Relaxed surfaces of CaCuBi (F-43m)

Miller indices refer to the conventional cell with roughly a = 6.8 Å. A slab's termination, or an adsorbate's site, needn't be the most stable one. Unless it was free, the lattice is the bulk crystal's, which may come from another functional.

A (100) slab (10 Bi, 10 Ca and 10 Cu atoms), relaxed in r2SCAN:
30
Lattice="6.6422 0 0 0 6.6422 0 0 0 31.6254" pbc="T T F"
Cu 1.661 4.982 8.172
Bi 0.002 3.322 9.145
Bi 3.32 6.641 9.145
Ca 6.475 0.167 9.18
Ca 3.488 3.154 9.18
Cu 1.661 1.661 10.845
Cu 4.982 4.982 10.846
Bi 6.624 0.016 12.493
Ca 0.018 3.338 12.491
Bi 3.339 3.305 12.493
Ca 3.303 6.626 12.491
Cu 4.982 1.661 14.14
Cu 1.661 4.982 14.164
Bi 3.319 0 15.813
Ca 6.635 0 15.813
Bi 0.002 3.321 15.813
Ca 3.328 3.321 15.813
Cu 1.661 1.661 17.462
Cu 4.982 4.982 17.486
Ca 3.303 0.017 19.135
Ca 0.018 3.304 19.135
Bi 3.339 3.337 19.132
Bi 6.624 6.626 19.132
Cu 4.982 1.661 20.779
Cu 1.661 4.982 20.78
Ca 3.488 3.488 22.446
Ca 6.475 6.475 22.446
Bi 3.32 0.001 22.48
Bi 0.002 3.32 22.48
Cu 1.661 1.661 23.453

A (100) slab (5 Bi, 5 Ca and 5 Cu atoms), relaxed in r2SCAN with the first 6 atoms held:
15
Lattice="4.6967 0 0 0 4.6967 0 0 0 29.9648" pbc="T T F"
Ca 0 0 12.492
Bi 2.348 2.348 12.492
Cu 0 2.348 14.152
Bi 0 0 15.813
Ca 2.348 2.348 15.813
Cu 2.348 0 17.473
Cu 0 2.348 7.796
Bi 0 0 9
Ca 2.348 2.348 9.283
Cu 2.348 0 10.862
Bi 2.348 2.348 19.099
Ca 0 0 19.166
Cu 0 2.348 20.823
Bi 0 0 22.409
Ca 2.348 2.348 22.53

A (110) slab (7 Bi, 7 Ca and 7 Cu atoms), relaxed in r2SCAN:
21
Lattice="4.6967 0 0 0 6.6422 0 0 0 29.1101" pbc="T T F"
Cu 2.348 2.612 6.992
Bi 0 3.619 7.258
Ca 0 0.329 7.713
Ca 2.348 3.081 9.803
Cu 0 4.81 9.808
Bi 2.348 6.419 9.891
Cu 2.348 1.467 12.205
Bi 0 3.112 12.184
Ca 0 6.427 12.221
Ca 2.348 3.109 14.555
Cu 0 4.761 14.555
Bi 2.348 6.433 14.555
Cu 2.348 1.467 16.905
Bi 0 3.112 16.927
Ca 0 6.427 16.889
Bi 2.348 6.419 19.219
Ca 2.348 3.081 19.307
Cu 0 4.81 19.302
Ca 0 0.329 21.397
Bi 0 3.619 21.852
Cu 2.348 2.612 22.118

A (210) slab (20 Bi, 20 Ca and 20 Cu atoms), relaxed in r2SCAN with the first 26 atoms held:
60
Lattice="8.1349 0 0 -2.7116 12.1269 0 0 0 29.8723" pbc="T T F"
Cu 0 1.819 11.966
Cu 2.712 7.882 11.966
Ca 5.423 1.213 12.708
Bi 6.779 4.244 12.708
Ca 0 7.276 12.708
Bi 1.356 10.308 12.708
Cu 4.067 3.638 13.451
Cu -1.356 9.701 13.451
Bi 0 0 14.194
Ca 1.356 3.032 14.194
Bi 2.712 6.063 14.194
Ca 4.067 9.095 14.194
Cu 0 5.457 14.936
Cu 2.712 11.521 14.936
Bi 4.067 1.819 15.679
Ca 5.423 4.851 15.679
Bi -1.356 7.882 15.679
Ca 0 10.914 15.679
Cu 1.356 1.213 16.421
Cu 4.067 7.276 16.421
Ca 6.779 0.606 17.164
Bi 0 3.638 17.164
Ca 1.356 6.67 17.164
Bi 2.712 9.701 17.164
Cu 5.423 3.032 17.907
Cu 0 9.095 17.907
Cu 6.405 2.632 8.124
Bi 5.409 5.013 8.122
Ca 3.794 1.752 8.235
Bi -0.092 11 8.199
Ca -1.066 7.975 8.312
Cu 2.95 4.471 9.129
Cu 5.552 10.488 9.114
Ca 2.552 9.649 9.582
Bi 6.729 0.544 9.664
Bi 1.411 6.635 9.737
Ca 0.093 3.737 9.848
Cu -1.344 6.102 10.453
Cu 1.357 12.111 10.469
Bi 5.379 8.518 11.141
Bi 2.717 2.431 11.214
Ca 4.14 5.498 11.304
Ca -1.315 11.548 11.259
Ca 2.694 2.489 18.6
Ca 5.414 8.563 18.583
Bi 4.058 5.462 18.701
Bi -1.291 11.515 18.688
Cu 1.363 4.879 19.413
Cu 4.064 10.916 19.414
Ca 6.784 4.368 20.038
Bi -0.058 7.278 20.132
Bi 5.412 1.154 20.215
Ca 1.425 10.153 20.268
Cu 5.432 6.959 20.731
Cu 2.77 0.857 20.763
Ca 2.581 6.334 21.566
Ca -2.565 11.887 21.637
Bi 1.518 3.094 21.745
Bi 4.162 9.111 21.683
Cu 7.202 2.283 21.759

A (310) slab (10 Bi, 10 Ca and 10 Cu atoms), relaxed in r2SCAN:
30
Lattice="6.6422 0 0 0 10.5022 0 0 0 24.4719" pbc="T T F"
Bi 3.16 10.305 7.438
Ca 6.482 0.091 7.502
Cu 1.813 4.967 8.136
Ca 3.598 2.8 8.426
Bi 0.094 3.117 8.493
Cu 4.689 8.502 8.678
Cu 1.665 1.022 9.556
Bi 3.423 6.298 9.598
Ca 6.608 6.343 9.679
Cu 4.998 4.172 10.631
Bi 6.614 9.454 10.612
Ca 3.243 9.495 10.732
Ca 0.061 2.12 11.696
Bi 3.359 2.113 11.698
Cu 1.664 7.313 11.74
Cu 4.985 0.038 12.732
Bi 0.038 5.238 12.774
Ca 3.382 5.232 12.776
Ca 6.564 8.358 13.74
Cu 1.677 3.18 13.841
Bi 3.293 8.4 13.86
Ca 3.287 1.009 14.793
Bi 0.102 1.054 14.874
Cu 4.987 6.329 14.916
Cu 1.368 9.352 15.793
Bi 3.416 4.235 15.979
Ca 0.277 4.552 16.046
Cu 5.134 2.384 16.336
Ca 3.161 7.26 16.969
Bi 6.481 7.549 17.034
